Relaxed structures from a DFT study of these cases:
- an O vacancy with added 2 H near the interface of amorphous HfO2 on amorphous In3GaZn2O8
- an O vacancy near the interface of amorphous HfO2 on amorphous In3GaZn2O8

They can include metastable forms and reference structures, such as a clean host or a free molecule. Learned potentials proposed many of the starting structures, and made any amorphous part.

A periodic cell (Ga10H2Hf40In30O159Zn20), relaxed in r2SCAN:
261
Lattice="11 0 0 0 11 0 0 0 26.6804" pbc="T T T"
O 5.277 3.307 0.018
O 4.329 5.768 0.33
In 1.759 9.193 0.261
O 4.119 0.157 0.535
Ga 0.817 4.09 0.709
O 3.554 8.298 0.666
In 9.505 1.958 0.883
H 8.443 3.39 0.913
O 10.439 5.474 0.909
Zn 4.8 1.823 1.137
O 0.314 7.824 1.122
O 6.786 10.05 1.192
O 7.041 5.443 1.389
Zn 6.874 7.456 1.586
In 9.815 9.404 1.791
O 0.806 10.293 1.792
O 0.417 2.683 1.895
O 1.904 5.088 1.922
Zn 5.744 4.123 1.984
In 4.765 9.655 1.977
In 3.643 6.571 2.09
O 8.696 7.648 2.243
O 9.153 0.339 2.366
In 1.677 1.07 2.406
In 8.818 5.082 2.386
Ga 0.664 6.447 2.375
Zn 7.17 0.449 2.453
O 6.265 2.26 2.514
O 3.413 2.216 2.558
O 5.301 7.721 2.797
O 9.112 3.158 3.21
O 2.059 7.359 3.223
O 3.057 10.463 3.151
Zn 3.007 3.937 3.329
O 4.629 5.047 3.322
O 10.482 5.846 3.641
O 5.71 10.738 3.641
Zn 4.24 0.959 3.913
In 1.579 9.212 3.881
O 10.406 9.228 3.949
Zn 7.492 2.509 4.02
In 10.933 3.595 4.146
O 0.624 1.385 4.3
O 7.849 5.624 4.274
In 9.868 0.233 4.494
In 9.11 7.465 4.457
In 5.729 6.534 4.641
O 1.853 4.009 4.842
O 7.92 0.688 4.924
O 7.166 8.081 4.974
In 6.566 9.934 5.405
O 3.432 1.396 5.553
O 3.798 6.9 5.726
O 7.03 3.106 5.785
O 9.794 3.817 5.84
Ga 8.05 4.694 5.912
O 1.843 9.168 5.936
In 1.481 1.266 6.289
In 2.588 5.273 6.324
O 6.216 5.473 6.364
O 9.803 7.918 6.427
O 4.697 9.72 6.441
O 10.632 0.099 6.507
Ga 3.383 8.418 6.675
Ga 4.189 0.432 6.947
Zn 5.444 3.578 6.917
Zn 0.173 9.178 6.931
In 7.602 1.436 6.993
O 7.478 10.37 7.235
O 5.532 1.546 7.443
O 0.973 5.598 7.527
O 3.757 4.17 7.571
O 8.632 5.366 7.584
In 10.521 4.058 7.784
O 2.649 0.359 7.918
Ga 9.062 7.135 7.881
O 0.802 2.328 7.971
O 9.038 2.321 8.143
Zn 6.467 6.007 8.166
O 2.987 8.071 8.482
In 10.285 0.591 8.583
O 7.486 7.641 8.745
O 6.304 4.006 8.829
O 0.455 9.745 8.829
Zn 1.366 6.739 9.037
In 6.989 9.732 9.129
O 10.315 7.057 9.251
Zn 2.071 2.026 9.406
Zn 5.387 1.315 9.457
In 2.554 9.907 9.501
In 4.323 4.434 9.607
O 4.877 10.39 9.617
O 7.246 1.138 9.744
In 7.989 3.345 9.792
O 10.019 4.258 9.848
O 5.339 6.364 9.764
O 9.04 10.048 9.757
O 3.951 2.428 9.915
O 2.663 5.674 10.218
Ga 10.46 8.8 10.261
O 10.426 1.238 10.533
In 3.786 7.367 10.665
O 1.239 7.966 10.703
O 2.262 0.5 10.767
Ga 9.763 5.939 10.781
In 6.986 7.084 11.02
O 1.632 3.015 11.194
O 7.973 5.274 11.167
O 6.549 9.092 11.154
In 8.543 0.574 11.278
O 9.126 7.68 11.346
O 3.442 9.14 11.605
Ga 5.066 10.135 11.584
In 10.596 3.066 11.651
O 8.476 2.7 11.793
Zn 0.727 0.384 11.872
In 3.534 1.946 11.959
O 4.045 4.088 12.07
In 2.034 4.855 12.08
O 10.795 9.691 12.077
O 5.395 0.898 12.235
O 10.859 5.285 12.167
O 5.249 6.82 12.454
In 1.362 8.348 12.77
Zn 8.078 4.263 12.909
O 8.03 10.665 13.03
In 9.123 8.794 13.129
O 10.78 1.5 13.163
Ga 4.978 5.156 13.202
O 2.269 6.499 13.408
O 2.589 0.984 13.569
O 5.168 9.846 13.639
O 6.399 4.161 13.751
O 1.206 3.901 13.921
O 10.689 7.574 13.924
Zn 5.815 8.028 13.936
O 7.671 7.65 14.006
Hf 6.35 0.403 14.187
Zn 3.369 10.362 14.336
O 9.263 4.631 14.38
Hf 0.07 5.656 14.368
Zn 9.781 0.703 14.701
Hf 1.174 2.041 14.675
O 2.244 8.771 14.691
O 5.219 1.942 15.048
O 4.323 5.308 14.955
O 8.072 0.42 15.382
Hf 3.124 6.964 15.356
O 0.478 10.93 15.366
Zn 8.308 6.716 15.52
O 10.43 2.408 15.665
Hf 5.829 3.911 15.715
O 4.893 7.971 15.655
O 1.532 5.837 15.912
O 5.83 10.738 16.122
O 2.48 2.389 16.189
O 10.035 5.982 16.237
O 7.503 2.819 16.32
O 6.961 5.458 16.346
O 3.112 10.729 16.284
Hf 9.277 3.886 16.37
Hf 1.369 9.72 16.627
Hf 4.345 1.215 16.789
O 7.664 7.954 17.01
Hf 5.827 8.932 17.167
Hf 7.81 0.937 17.291
O 4.669 3.428 17.306
O 2.523 7.822 17.293
O 10.82 8.297 17.365
O 0.156 4.11 17.564
O 9.501 10.668 17.633
Hf 0.658 6.43 17.662
Hf 2.038 3.323 17.874
O 5.944 1.269 18.232
O 9.263 2.07 18.193
O 8.643 4.643 18.167
Hf 7.082 6.005 18.316
Hf 9.054 8.795 18.317
O 5.326 7.361 18.388
O 1.321 10.649 18.444
O 4.525 9.883 18.515
O 7.254 10.038 18.502
O 3.378 1.879 18.634
O 2.223 5.168 18.716
O 0.91 2.124 19.077
Hf 10.518 0.543 19.173
O 6.023 4.775 19.344
Hf 3.619 8.129 19.31
Hf 5.244 2.965 19.369
Hf 10.07 3.662 19.362
O 8.361 7.16 19.447
O 10.699 5.867 19.473
O 1.504 7.695 19.714
Hf 2.541 0.628 20.034
O 10.026 9.44 20.01
Hf 5.976 10.709 20.031
O 6.856 2.32 20.386
O 9.82 1.91 20.622
Hf 1.561 5.755 20.61
O 4.541 1.012 20.676
O 8.736 4.475 20.678
O 3.662 6.591 20.651
O 2.772 9.666 20.703
O 0.672 0.154 20.948
O 5.188 9.038 20.879
O 0.492 3.987 20.97
O 4.322 3.629 21.098
Hf 9.345 6.32 21.089
Hf 0.761 9.05 21.178
O 7.404 10.655 21.415
O 2.32 1.886 21.666
Hf 7.522 3.383 21.853
O 0.156 6.952 21.865
Hf 0.308 2.117 21.981
O 8.088 7.599 22.025
Hf 4.441 5.418 22.159
O 6.462 5.089 22.324
O 2.315 5.545 22.491
Hf 4.032 9.039 22.544
Hf 4.143 2.102 22.604
Hf 8.347 9.491 22.618
O 2.071 8.496 22.8
O 10.356 9.393 22.835
O 8.903 5.387 23.013
O 6.226 2.204 23.124
O 8.962 2.537 23.114
O 4.221 10.983 23.056
O 4.994 7.235 23.173
O 0.437 0.778 23.599
O 4.127 3.985 23.617
O 0.48 3.287 23.685
Hf 7.237 6.532 23.687
Hf 1.427 6.805 23.771
O 7.279 8.609 24.141
O 8.656 10.824 24.298
Hf 9.743 4.157 24.404
Hf 7.559 1.605 24.494
O 3.213 1.828 24.55
O 4.036 9.064 24.726
Hf 10.742 10.266 24.725
O 10.988 5.833 24.825
O 5.817 5.674 24.988
O 2.906 6.242 24.98
Hf 3.973 0.027 25.163
O 6.107 0.23 25.18
Hf 1.119 1.969 25.155
O 7.971 3.432 25.223
O 0.555 8.33 25.204
O 8.447 6.238 25.431
O 1.884 10.726 25.497
Hf 3.905 4.301 25.599
Hf 4.618 7.302 25.587
Hf 7.324 9.73 25.932
O 10.664 3.285 26.063
O 10.698 0.762 26.153
Hf 10.123 7.038 26.204
O 2.21 3.466 26.289
Zn 7.021 4.747 26.266
O 9.306 9.104 26.32
H 8.072 1.003 26.455
O 6.277 8.053 26.471

A periodic cell (Ga10H2Hf40In30O159Zn20), relaxed in r2SCAN:
261
Lattice="11 0 0 0 11 0 0 0 26.6804" pbc="T T T"
O 4.346 5.679 0.246
In 1.774 9.23 0.262
H 5.565 0.127 0.499
O 4.595 0.281 0.587
Ga 0.83 4.062 0.722
O 3.58 8.284 0.656
O 10.487 5.403 0.867
In 9.621 1.834 0.982
O 0.402 7.782 1.116
O 6.801 10.064 1.123
Zn 4.82 2.192 1.182
O 7.008 5.207 1.39
Zn 6.849 7.24 1.396
O 8.786 7.409 1.574
In 9.832 9.305 1.81
O 0.498 2.621 1.898
O 0.815 10.219 1.885
O 1.933 5.038 1.956
In 3.7 6.461 2.028
In 4.819 9.517 2.065
In 8.885 5.272 2.316
O 9.185 0.234 2.413
In 1.735 1.004 2.445
Ga 0.764 6.455 2.407
Zn 7.226 0.359 2.519
O 3.447 2.23 2.545
O 6.283 2.206 2.594
Zn 6.032 4.124 2.641
O 5.408 7.581 2.716
O 9.074 3.178 2.752
O 3.152 10.43 3.084
O 2.189 7.322 3.232
Zn 2.984 3.895 3.415
O 4.594 5.042 3.475
O 10.524 5.872 3.643
O 5.788 10.637 3.662
Zn 4.371 0.957 3.854
O 10.379 9.028 3.916
In 1.641 9.176 3.877
Zn 7.744 2.443 4.001
In 10.913 3.505 4.019
O 7.844 5.587 4.191
O 0.61 1.358 4.283
In 9.951 0.049 4.574
In 5.73 6.594 4.685
In 9.239 7.361 4.699
O 8.019 0.684 4.932
O 1.802 3.911 4.909
O 7.27 8.069 4.892
O 3.493 1.376 5.472
In 6.657 9.9 5.453
O 7.005 3.093 5.679
O 9.724 3.713 5.684
O 3.853 6.897 5.777
Ga 8.024 4.674 5.864
O 1.9 9.114 5.934
In 1.535 1.395 6.252
In 2.586 5.272 6.304
O 6.276 5.484 6.361
O 4.764 9.705 6.469
O 10.745 0.095 6.55
O 9.852 8.025 6.57
Ga 3.435 8.415 6.716
Ga 4.226 0.437 6.89
Zn 5.451 3.574 6.882
In 7.621 1.461 6.966
Zn 0.314 9.204 7.027
O 7.547 10.388 7.263
O 5.557 1.56 7.43
O 8.745 5.394 7.458
O 0.954 5.615 7.485
O 3.777 4.181 7.55
In 10.509 4.055 7.704
O 2.692 0.412 7.878
Ga 9.087 7.142 7.947
O 0.825 2.379 7.967
O 9.056 2.35 8.115
Zn 6.441 6.034 8.168
O 2.997 8.093 8.521
In 10.31 0.601 8.581
O 6.337 4.044 8.795
O 7.489 7.624 8.763
O 0.525 9.768 8.917
Zn 1.357 6.708 9.038
In 7.024 9.744 9.149
O 10.34 7.057 9.294
Zn 5.403 1.329 9.437
Zn 2.089 2.082 9.406
In 2.631 9.985 9.482
In 4.342 4.449 9.588
O 4.9 10.408 9.627
O 7.267 1.155 9.74
In 8.003 3.353 9.785
O 10.013 4.282 9.823
O 5.326 6.386 9.773
O 9.075 10.046 9.772
O 3.981 2.451 9.924
O 2.664 5.652 10.198
Ga 10.504 8.803 10.3
O 10.437 1.253 10.525
In 3.736 7.39 10.635
O 2.286 0.548 10.768
Ga 9.763 5.945 10.803
O 1.244 7.884 10.768
In 6.972 7.093 11.041
O 1.637 3.035 11.202
O 7.968 5.285 11.177
O 6.568 9.112 11.172
In 8.558 0.586 11.279
O 9.125 7.689 11.363
In 10.599 3.082 11.624
O 3.443 9.166 11.607
Ga 5.074 10.145 11.593
O 8.483 2.711 11.792
Zn 0.743 0.4 11.861
In 3.546 1.965 11.969
O 4.034 4.1 12.094
In 2.033 4.877 12.08
O 10.819 9.703 12.095
O 5.407 0.908 12.249
O 10.853 5.281 12.186
O 5.238 6.835 12.465
In 1.368 8.357 12.799
Zn 8.078 4.266 12.908
O 8.049 10.692 13.042
In 9.124 8.808 13.133
O 10.78 1.516 13.155
Ga 4.977 5.171 13.208
O 2.259 6.498 13.446
O 2.584 1 13.58
O 5.162 9.86 13.657
O 6.397 4.168 13.752
O 1.203 3.915 13.939
O 10.682 7.582 13.946
Zn 5.804 8.039 13.938
O 7.662 7.679 14.015
Hf 6.346 0.415 14.189
Zn 3.359 10.377 14.347
O 9.246 4.66 14.393
Hf 0.068 5.663 14.377
Zn 9.757 0.719 14.673
Hf 1.156 2.055 14.67
O 2.237 8.78 14.723
O 5.208 1.952 15.048
O 4.326 5.316 14.97
O 8.062 0.416 15.392
Hf 3.118 6.957 15.369
O 0.454 10.942 15.366
Zn 8.307 6.716 15.501
O 10.402 2.415 15.669
Hf 5.826 3.913 15.709
O 4.879 7.98 15.657
O 1.525 5.839 15.94
O 5.816 10.762 16.14
O 2.461 2.401 16.194
O 7.494 2.816 16.331
O 6.974 5.452 16.339
O 10.026 5.99 16.256
O 3.091 10.747 16.3
Hf 9.257 3.9 16.373
Hf 1.342 9.741 16.62
Hf 4.332 1.233 16.792
O 7.646 7.949 17.009
Hf 5.816 8.939 17.164
Hf 7.792 0.933 17.295
O 4.666 3.429 17.301
O 2.52 7.827 17.322
O 10.809 8.304 17.363
O 0.121 4.099 17.577
O 9.493 10.678 17.634
Hf 0.627 6.429 17.672
Hf 2.003 3.322 17.878
O 8.625 4.637 18.18
O 5.934 1.284 18.259
O 9.22 2.054 18.258
Hf 7.081 6.018 18.301
Hf 9.038 8.806 18.3
O 5.307 7.382 18.388
O 4.502 9.889 18.523
O 7.232 10.04 18.487
O 1.289 10.649 18.459
O 3.353 1.89 18.631
O 2.188 5.165 18.721
O 0.879 2.119 19.09
Hf 10.477 0.541 19.209
O 5.989 4.819 19.328
Hf 3.563 8.134 19.258
Hf 5.227 3.005 19.363
Hf 10.053 3.648 19.384
O 8.363 7.168 19.442
O 10.676 5.845 19.489
O 1.446 7.696 19.716
Hf 2.506 0.632 20.017
O 9.99 9.461 20
Hf 5.936 10.725 20.008
O 6.798 2.395 20.456
Hf 1.529 5.753 20.614
O 3.619 6.61 20.604
O 4.51 1.03 20.669
O 9.811 1.917 20.69
O 8.711 4.471 20.677
O 2.751 9.664 20.69
O 5.191 9.081 20.932
O 0.651 0.151 20.972
O 4.231 3.675 21.036
O 0.478 3.975 21.013
Hf 9.318 6.31 21.087
Hf 0.722 9.054 21.167
O 7.42 10.71 21.329
O 2.291 1.883 21.662
Hf 7.528 3.425 21.909
O 0.109 6.961 21.876
Hf 0.309 2.112 22.04
O 8.061 7.579 22.02
Hf 4.416 5.474 22.102
O 6.428 5.124 22.298
Hf 4.12 2.153 22.542
O 2.286 5.62 22.493
Hf 3.972 9.089 22.533
Hf 8.249 9.497 22.551
O 1.998 8.553 22.806
O 10.242 9.392 22.789
O 8.866 5.318 23.025
O 4.248 0.032 23.056
O 6.2 2.272 23.202
O 8.911 2.532 23.223
O 4.834 7.278 23.188
O 4.064 4.036 23.517
O 0.52 0.678 23.675
Hf 7.243 6.515 23.707
O 0.441 3.233 23.764
Hf 1.353 6.849 23.771
O 7.164 8.618 24.062
O 8.56 10.843 24.296
O 3.2 1.887 24.464
Hf 9.751 4.17 24.488
Hf 7.507 1.717 24.579
O 3.963 9.16 24.749
Hf 10.528 10.229 24.689
O 5.761 5.691 24.906
O 10.949 5.86 24.862
O 2.815 6.269 24.994
Hf 4.064 0.143 25.118
O 6.175 0.232 25.238
Hf 1.138 1.856 25.244
O 0.546 8.44 25.222
O 7.992 3.513 25.359
O 8.419 6.328 25.396
Hf 3.829 4.264 25.484
Hf 4.525 7.312 25.504
Hf 7.309 9.62 25.872
O 2.225 0.069 25.997
O 10.74 0.587 26.176
O 10.591 3.141 26.155
O 9.282 9.137 26.245
O 5.269 3.099 26.263
O 2.169 3.455 26.265
Zn 6.692 4.615 26.279
Hf 10.049 7.067 26.294
O 6.213 8.011 26.4
H 8.111 1.352 26.672

A periodic cell (Ga10H2Hf40In30O159Zn20, charge +1, net moment 1 μB), relaxed in r2SCAN:
261
Lattice="11 0 0 0 11 0 0 0 26.6804" pbc="T T T"
O 4.345 5.716 0.307
In 1.756 9.209 0.264
O 4.135 0.116 0.517
O 3.544 8.264 0.623
In 9.646 1.692 0.658
Ga 0.749 4.056 0.708
O 10.371 5.435 0.873
Zn 4.737 1.806 1.144
O 0.309 7.791 1.11
O 6.836 9.998 1.17
O 7.087 5.378 1.331
Zn 6.85 7.452 1.567
O 0.725 10.344 1.691
In 9.798 9.38 1.808
O 0.228 2.663 1.897
Zn 5.694 4.137 1.861
O 1.863 5.037 1.912
In 4.754 9.632 1.953
In 3.646 6.541 2.051
O 8.671 7.611 2.269
Zn 7.159 0.436 2.406
O 9.156 0.403 2.38
O 6.304 2.272 2.393
In 8.819 5.331 2.417
Ga 0.7 6.443 2.369
In 1.581 1.066 2.473
O 3.349 2.185 2.554
H 9.221 2.495 2.757
O 5.295 7.702 2.764
O 2.986 10.419 3.116
O 8.916 3.28 3.23
O 2.091 7.339 3.209
O 4.652 5.029 3.282
Zn 3.044 3.916 3.359
O 5.677 10.755 3.592
O 10.519 5.851 3.65
Zn 4.145 0.88 3.914
O 10.397 9.225 3.94
In 1.583 9.154 3.959
Zn 7.185 2.474 4.073
In 10.965 3.7 4.201
O 0.531 1.493 4.331
O 7.87 5.668 4.308
In 9.086 7.527 4.544
In 9.837 0.214 4.569
In 5.707 6.554 4.647
O 7.874 0.731 4.923
O 1.899 4.046 4.867
O 7.123 8.123 4.948
In 6.535 9.977 5.397
O 3.397 1.397 5.546
O 3.81 6.924 5.73
O 7.004 3.132 5.821
O 9.765 3.837 5.826
Ga 8.027 4.717 5.94
O 1.838 9.117 5.994
In 1.456 1.315 6.309
In 2.599 5.311 6.362
O 6.216 5.504 6.371
O 4.677 9.752 6.43
O 10.644 0.096 6.535
O 9.787 7.962 6.477
Ga 3.406 8.422 6.719
Ga 4.162 0.455 6.96
In 7.58 1.447 7.044
Zn 5.424 3.599 6.959
Zn 0.19 9.181 7.003
O 7.47 10.377 7.227
O 5.506 1.567 7.447
O 0.951 5.635 7.52
O 3.749 4.201 7.611
O 8.639 5.378 7.597
In 10.513 4.085 7.791
O 2.625 0.382 7.927
Ga 9.051 7.146 7.919
O 0.794 2.367 7.988
O 9.043 2.355 8.139
Zn 6.43 6.036 8.18
O 3.002 8.082 8.517
In 10.279 0.611 8.6
O 6.299 4.032 8.836
O 7.47 7.649 8.758
O 0.463 9.769 8.873
Zn 1.357 6.745 9.057
In 6.983 9.74 9.127
O 10.314 7.075 9.27
Zn 2.065 2.052 9.421
Zn 5.38 1.327 9.471
In 2.56 9.931 9.519
In 4.324 4.448 9.65
O 4.87 10.403 9.613
O 7.248 1.157 9.705
In 7.991 3.382 9.794
O 5.331 6.38 9.787
O 9.035 10.062 9.755
O 3.949 2.44 9.924
O 10.02 4.283 9.86
O 2.653 5.686 10.227
Ga 10.459 8.819 10.284
O 10.417 1.255 10.542
In 3.77 7.385 10.676
O 1.236 7.968 10.722
O 2.261 0.524 10.779
Ga 9.762 5.962 10.8
In 6.98 7.104 11.038
O 1.628 3.031 11.206
O 7.971 5.295 11.172
O 6.546 9.113 11.153
In 8.524 0.594 11.265
O 9.122 7.702 11.357
O 3.435 9.163 11.617
Ga 5.062 10.148 11.584
In 10.59 3.083 11.651
O 8.465 2.713 11.787
Zn 0.721 0.4 11.872
In 3.535 1.958 11.966
O 4.046 4.105 12.066
In 2.031 4.871 12.087
O 10.796 9.709 12.09
O 5.404 0.912 12.224
O 10.857 5.302 12.181
O 5.242 6.84 12.463
In 1.361 8.365 12.78
Zn 8.077 4.276 12.905
O 8.027 10.683 13.018
In 9.123 8.816 13.139
O 10.781 1.523 13.162
Ga 4.98 5.172 13.199
O 2.276 6.515 13.413
O 2.595 0.999 13.577
O 5.169 9.862 13.638
O 6.398 4.17 13.742
O 1.21 3.921 13.929
O 10.689 7.593 13.936
Zn 5.817 8.046 13.935
O 7.67 7.662 13.998
Hf 6.358 0.413 14.173
Zn 3.372 10.372 14.329
O 9.258 4.65 14.377
Hf 0.07 5.673 14.366
Zn 9.784 0.717 14.687
Hf 1.176 2.058 14.666
O 2.245 8.781 14.703
O 5.222 1.95 15.035
O 4.328 5.312 14.955
Hf 3.135 6.965 15.349
O 8.081 0.415 15.369
O 0.485 10.946 15.354
Zn 8.31 6.715 15.499
O 10.428 2.416 15.661
Hf 5.833 3.914 15.7
O 4.898 7.981 15.653
O 1.538 5.848 15.908
O 5.843 10.747 16.117
O 2.487 2.392 16.181
O 10.037 5.988 16.238
O 7.506 2.817 16.309
O 6.974 5.455 16.336
O 3.123 10.73 16.282
Hf 9.274 3.892 16.354
Hf 1.371 9.727 16.597
Hf 4.35 1.221 16.769
O 7.668 7.955 16.996
Hf 5.838 8.94 17.156
Hf 7.814 0.933 17.272
O 4.674 3.436 17.297
O 2.547 7.819 17.3
O 10.836 8.301 17.342
O 0.161 4.109 17.552
Hf 0.657 6.431 17.647
O 9.515 10.666 17.606
Hf 2.042 3.323 17.862
O 5.947 1.269 18.216
O 9.265 2.06 18.192
O 8.648 4.636 18.159
Hf 7.088 6.005 18.299
Hf 9.066 8.796 18.286
O 5.335 7.359 18.376
O 1.335 10.646 18.428
O 4.535 9.878 18.522
O 7.27 10.044 18.492
O 3.385 1.881 18.62
O 2.23 5.167 18.702
O 0.913 2.123 19.071
Hf 10.525 0.534 19.153
Hf 5.25 2.965 19.338
Hf 10.077 3.652 19.337
O 6.042 4.771 19.342
Hf 3.61 8.117 19.253
O 8.374 7.16 19.427
O 10.703 5.86 19.461
O 1.493 7.688 19.689
Hf 2.558 0.607 19.998
O 10.044 9.441 19.977
Hf 6.001 10.725 20.02
O 6.855 2.297 20.37
O 9.825 1.902 20.62
Hf 1.566 5.751 20.583
O 3.657 6.597 20.625
O 4.55 1.007 20.661
O 8.752 4.469 20.663
O 2.795 9.643 20.683
O 0.695 0.146 20.919
O 5.244 9.066 20.904
O 0.504 3.984 20.955
O 4.327 3.619 21.068
Hf 9.354 6.319 21.058
Hf 0.777 9.04 21.135
O 7.438 10.696 21.408
O 2.341 1.881 21.637
Hf 7.529 3.38 21.81
Hf 0.34 2.121 21.93
O 0.161 6.944 21.854
O 8.101 7.604 22.004
Hf 4.438 5.411 22.114
O 6.463 5.081 22.281
O 2.321 5.532 22.465
Hf 4.051 9.04 22.515
Hf 4.152 2.097 22.566
Hf 8.333 9.503 22.601
O 2.071 8.498 22.796
O 10.344 9.383 22.773
O 8.893 5.369 22.992
O 4.246 10.993 23.049
O 6.237 2.212 23.123
O 8.933 2.55 23.129
O 4.988 7.215 23.135
O 0.503 0.752 23.525
O 4.119 3.975 23.579
Hf 7.221 6.529 23.624
O 0.467 3.267 23.678
Hf 1.424 6.786 23.736
O 7.24 8.605 24.098
O 8.676 10.82 24.323
Hf 9.725 4.154 24.386
Hf 7.549 1.625 24.475
O 3.238 1.842 24.557
Hf 10.821 10.209 24.604
O 4.135 9.062 24.695
O 0 5.791 24.816
O 5.8 5.658 24.93
O 2.899 6.22 24.963
Hf 4.011 0.014 25.146
Hf 1.17 1.943 25.082
O 6.173 0.245 25.231
O 0.549 8.294 25.173
O 8.001 3.41 25.317
O 8.446 6.244 25.379
O 1.954 10.649 25.399
Hf 4.601 7.272 25.545
Hf 3.865 4.259 25.56
Hf 7.324 9.643 25.898
O 10.819 0.653 26.04
O 10.596 3.189 26.069
Zn 7.013 4.82 26.185
Hf 10.127 7.025 26.173
O 2.142 3.462 26.267
O 9.289 9.056 26.329
O 6.279 7.987 26.446
H 8.06 1.23 26.608
O 5.222 3.256 26.652
